Relaxed structures from a DFT study of the gas-phase ligand exchange Ni(tmeda)Cl2 + Si2H6 → NiH(tmeda)Cl + SiH3SiH2Cl; tmeda: tetramethylethylenediamine

They can include metastable forms and fragments. Learned potentials proposed many of the starting structures.

The reactants' complex (6 C, 2 Cl, 22 H, 2 N, 1 Ni and 2 Si atoms, triplet), relaxed in ωB97X-V:
35
pbc="F F F"
Ni -0.125 0.523 0.132
C 2.592 -0.4 -0.779
H 2.695 -0.827 0.226
H 3.229 -0.955 -1.494
H 2.926 0.645 -0.719
N 1.184 -0.435 -1.223
C 1.108 0.129 -2.586
H 0.064 0.143 -2.925
H 1.732 -0.462 -3.282
H 1.477 1.166 -2.567
C 0.666 -1.822 -1.219
H 1.41 -2.515 -1.655
H -0.226 -1.845 -1.864
C 0.301 -2.262 0.192
H 1.18 -2.189 0.85
H -0.026 -3.32 0.19
N -0.755 -1.394 0.761
C -0.787 -1.532 2.231
H -1.561 -0.865 2.638
H 0.18 -1.233 2.653
H -1.026 -2.575 2.514
C -2.082 -1.761 0.226
H -2.833 -1.055 0.606
H -2.097 -1.687 -0.868
H -2.345 -2.79 0.54
Cl -1.798 1.086 -1.282
Cl 1.297 1.03 1.816
Si -0.004 3.773 0.078
H 0.701 2.668 -0.636
H 1.036 4.59 0.761
H -0.667 4.614 -0.956
Si -1.588 3.012 1.64
H -2.936 3.54 1.298
H -1.227 3.481 3.006
H -1.697 1.525 1.696
